Relaxed structures: P213 CoSi(100) on Fm-3m TiN(100)

1 cell of CoSi(100) on 2 of TiN(100), with [001] along [001]; the film is strained by −3.3% and −3.3% in the plane and +3.0% along its normal. The learned potential PET-MAD placed the film on the substrate, for up to three pairs of terminations. DFT then relaxed up to 6 Å on each side of the interface, with the rest of the substrate held and the rest of the film rigid, and the same atoms of each slab alone.

The strained slab of P213 CoSi(100) alone (12 Co and 12 Si atoms), relaxed in r2SCAN+rVV10:
24
Lattice="2.9929 2.9929 0 -2.9929 2.9929 0 0 0 25.6" pbc="T T F"
Si 1.03 1.068 6.768
Co -1.041 1.996 6.815
Si 0.499 3.451 7.471
Co 2.558 2.564 7.687
Si -0.419 1.404 8.984
Co -1.284 3.474 8.969
Si 0.17 4.961 9.838
Co 1.085 2.829 9.894
Co -1.016 1.953 11.204
Si -1.885 4.021 11.256
Si 0.527 3.447 12.093
Co -0.393 5.573 12.143
Si -0.413 1.389 13.509
Co -1.277 3.458 13.456
Si 0.162 4.96 14.338
Co 1.088 2.834 14.382
Co -1.031 1.953 15.665
Si -1.892 4.029 15.742
Si 0.535 3.445 16.596
Co -0.393 5.572 16.572
Co -1.305 3.435 17.863
Si -0.425 1.365 18.099
Co 1.113 2.831 18.742
Si 0.186 4.9 18.815
